Relaxed surfaces of MnS (P63/mmc)

Miller indices refer to the conventional cell with roughly a = 3.7 Å, c = 6.0 Å. A slab's termination, or an adsorbate's site, needn't be the most stable one. Unless it was free, the lattice is the bulk crystal's, which may come from another functional.

A (10-10) slab (10 Mn and 10 S atoms), relaxed in r2SCAN:
20
Lattice="3.6098 0 0 0 6.0337 0 0 0 28.8689" pbc="T T F"
S 0 4.525 7.208
Mn 1.805 3.153 8.249
Mn 1.805 5.897 8.25
S 0 1.508 9.102
S 1.805 4.525 10.359
Mn 0 0.013 11.304
Mn 0 3.004 11.305
S 1.805 1.508 12.327
S 0 4.525 13.411
Mn 1.805 0 14.434
Mn 1.805 3.017 14.434
S 0 1.508 15.458
S 1.805 4.526 16.542
Mn 0 3.03 17.564
Mn 0 6.02 17.564
S 1.805 1.508 18.51
S 0 4.526 19.767
Mn 1.805 0.137 20.619
Mn 1.805 2.881 20.62
S 0 1.509 21.661

A (10-11) slab (24 Mn and 24 S atoms), relaxed in r2SCAN:
48
Lattice="7.0311 0 0 -1.8533 6.9777 0 0 0 30.9344" pbc="T T F"
Mn 5.035 6.919 7.811
S 3.768 2.858 8.25
S 2.845 6.347 8.204
Mn 1.701 4.121 8.643
Mn 2.584 0.753 8.74
S 0.379 2.004 8.696
S -0.436 5.465 8.689
Mn 5.122 1.494 9.84
Mn 4.25 4.721 9.835
S 2.013 4.266 11.109
S 2.964 0.791 11.152
Mn 0.703 2.04 11.32
Mn -0.22 5.559 11.296
S 5.553 3.348 11.525
S 4.598 6.817 11.475
Mn 3.313 2.759 12.721
Mn 2.42 6.232 12.675
S 0.173 5.648 13.848
S 1.094 2.159 13.856
Mn 5.909 3.444 14.095
Mn 4.989 6.921 14.053
S 4.626 1.226 14.307
S 3.695 4.718 14.314
Mn 2.401 0.626 15.459
Mn 1.468 4.137 15.475
S 0.174 0.044 16.62
S -0.757 3.536 16.627
Mn 4.991 1.318 16.84
Mn 4.058 4.819 16.881
S 2.775 2.604 17.079
S 1.843 6.092 17.087
Mn 0.556 2.004 18.214
Mn -0.405 5.508 18.26
S 5.347 1.415 19.41
S 4.449 4.923 19.46
Mn 3.166 2.722 19.614
Mn 2.236 6.182 19.638
S 1.856 0.497 19.826
S 0.905 3.972 19.782
Mn 6.65 0.041 21.1
Mn 5.778 3.269 21.094
S 3.49 2.758 22.238
Mn 1.285 4.01 22.194
S 2.452 6.275 22.245
Mn 2.168 0.641 22.291
S 0.101 1.904 22.685
S -0.83 5.393 22.731
Mn 4.012 4.821 23.123

A (20-21) slab (28 Mn and 28 S atoms), relaxed in r2SCAN:
56
Lattice="7.2196 0 0 1.8049 12.4657 0 0 0 24.872" pbc="T T F"
S 1.801 4.615 7.334
S 5.42 4.61 7.326
Mn 7.214 0.012 7.796
Mn 3.612 3.001 7.955
Mn 7.217 3.012 8.059
S 1.834 1.257 8.426
S 5.385 1.262 8.44
Mn 3.614 5.654 8.686
Mn 7.219 5.677 8.685
S 1.806 10.361 8.72
S 5.417 10.357 8.754
Mn 3.674 8.826 9.548
Mn 7.158 8.827 9.552
S 5.413 7.02 9.936
S 1.808 7.099 9.9
Mn 3.744 11.663 10.044
Mn 7.088 11.666 10.055
S 3.608 3.809 10.382
S 7.222 3.846 10.413
Mn 1.792 2.089 10.908
Mn 5.427 2.097 10.948
S 3.608 0.418 11.524
S 7.22 0.382 11.484
Mn 5.406 5.026 11.731
Mn 1.816 5.056 11.676
S 3.615 9.692 11.866
S 7.214 9.692 11.865
Mn 1.803 7.982 12.406
Mn 5.417 7.972 12.466
S 3.604 6.263 13.006
S 7.225 6.262 13.007
Mn 1.813 10.929 13.141
Mn 5.404 10.898 13.196
S 1.807 3.071 13.348
S 5.415 3.107 13.388
Mn 7.207 1.392 13.924
Mn 3.623 1.4 13.964
S 3.612 12.145 14.49
S 7.217 12.108 14.459
Mn 3.476 4.292 14.828
Mn 7.352 4.289 14.817
S 1.807 8.935 14.936
S 5.412 8.855 14.972
Mn 3.546 7.128 15.324
Mn 7.281 7.127 15.32
S 1.803 5.597 16.118
S 5.414 5.594 16.152
Mn 3.606 10.301 16.186
Mn 7.22 10.278 16.187
S 3.581 2.232 16.446
S 7.25 2.227 16.432
Mn 5.417 0.476 16.813
Mn 1.803 0.488 16.917
Mn 5.42 3.477 17.076
S 1.8 11.345 17.546
S 5.418 11.34 17.538

A (21-30) slab (18 Mn and 18 S atoms), relaxed in r2SCAN:
36
Lattice="6.0337 0 0 0 9.5507 0 0 0 24.5204" pbc="T T F"
S 4.523 8.662 7.191
S 1.506 5.092 7.718
Mn 3.022 6.951 7.951
Mn 6.025 6.951 7.951
S 4.525 2.598 8.182
Mn 3.16 0.661 8.813
Mn 5.892 0.663 8.816
S 1.507 8.366 9.209
Mn 0.007 4.023 9.539
Mn 3.005 4.024 9.531
S 4.523 6.083 9.644
S 1.509 2.065 10.137
S 4.525 9.51 10.801
Mn 0.016 7.51 11.304
Mn 3 7.51 11.304
S 1.508 5.465 11.374
S 4.527 3.359 11.777
Mn 0 1.364 12.26
Mn 3.017 1.364 12.26
S 1.507 8.92 12.744
S 4.526 6.815 13.147
Mn 3.034 4.769 13.216
Mn 6.018 4.77 13.217
S 1.509 2.77 13.72
S 4.524 0.664 14.384
S 1.51 6.196 14.876
Mn 3.028 8.256 14.99
Mn 6.027 8.256 14.982
S 4.527 3.913 15.311
Mn 0.142 2.065 15.704
Mn 2.874 2.068 15.707
S 1.508 0.131 16.339
Mn 0.008 5.329 16.569
Mn 3.012 5.329 16.57
S 4.527 7.188 16.802
S 1.51 3.617 17.33

A (11-20) slab (12 Mn and 12 S atoms), relaxed in r2SCAN:
24
Lattice="6.0337 0 0 0 6.2524 0 0 0 23.3045" pbc="T T F"
S 4.525 1.813 6.994
S 1.508 4.44 6.994
Mn 0 0 7.531
Mn 3.017 0 7.531
Mn 0 3.126 8.62
Mn 3.017 3.126 8.62
S 1.509 1.152 9.03
S 4.525 5.101 9.03
S 4.525 2.041 10.677
S 1.508 4.212 10.677
Mn 0 0 10.954
Mn 3.017 0 10.954
Mn 0 3.126 12.351
Mn 3.017 3.126 12.351
S 1.508 1.086 12.627
S 4.525 5.167 12.627
S 4.525 1.974 14.274
S 1.509 4.278 14.274
Mn 0 0 14.684
Mn 3.017 0 14.684
Mn 0 3.126 15.774
Mn 3.017 3.126 15.774
S 1.508 1.314 16.311
S 4.525 4.939 16.311

A (20-23) slab (36 Mn and 36 S atoms), relaxed in r2SCAN:
72
Lattice="7.2196 0 0 1.8049 15.2833 0 0 0 25.3877" pbc="T T F"
S 5.417 8.888 7.712
S 1.805 9.056 7.731
S 5.41 12.456 7.745
S 1.801 12.654 7.819
Mn 1.798 14.966 7.799
Mn 3.69 10.67 7.905
Mn 7.141 10.677 7.908
Mn 5.415 6.714 8.638
Mn 1.807 6.793 8.605
S 1.826 0.732 8.75
S 5.385 0.713 8.776
S 1.803 4.335 8.936
S 5.419 4.29 8.937
Mn 3.605 2.481 9.014
Mn 7.216 2.434 9.101
Mn 3.746 13.21 9.446
Mn 7.07 13.222 9.445
S 3.604 7.232 10.203
S 7.227 7.232 10.203
Mn 5.416 9.094 10.244
Mn 1.803 9.138 10.253
S 3.614 10.881 10.435
S 7.213 10.886 10.433
Mn 3.607 4.748 10.818
Mn 7.225 4.754 10.824
S 1.813 13.917 11.314
S 5.406 13.915 11.286
Mn 1.797 0.41 11.363
Mn 5.421 0.392 11.406
S 3.605 2.269 11.508
S 7.224 2.284 11.554
Mn 1.811 11.509 12.107
Mn 5.406 11.46 12.134
S 1.807 5.313 12.569
S 5.414 5.3 12.562
Mn 3.61 7.146 12.694
Mn 7.22 7.146 12.694
S 1.806 8.992 12.826
S 5.413 8.979 12.818
Mn 1.813 2.833 13.254
Mn 5.409 2.783 13.281
S 7.215 12.008 13.833
S 3.615 12.024 13.88
Mn 1.798 13.901 13.982
Mn 5.422 13.882 14.025
S 1.814 0.377 14.101
S 5.407 0.375 14.074
Mn 3.613 9.544 14.57
Mn 7.214 9.538 14.564
S 3.605 3.412 14.952
S 7.226 3.406 14.955
Mn 1.803 5.198 15.143
Mn 5.417 5.154 15.135
S 3.616 7.06 15.185
S 7.212 7.06 15.184
Mn 0.149 1.07 15.942
Mn 3.473 1.082 15.942
Mn 7.224 11.858 16.287
Mn 3.614 11.811 16.374
S 1.8 10.002 16.451
S 5.416 9.958 16.451
S 1.834 13.58 16.612
S 5.394 13.561 16.638
Mn 1.805 7.579 16.75
Mn 5.412 7.499 16.782
Mn 3.53 3.622 17.482
Mn 7.298 3.615 17.48
S 5.419 1.638 17.569
S 1.81 1.836 17.643
Mn 7.227 14.609 17.589
S 5.414 5.236 17.656
S 1.803 5.404 17.676
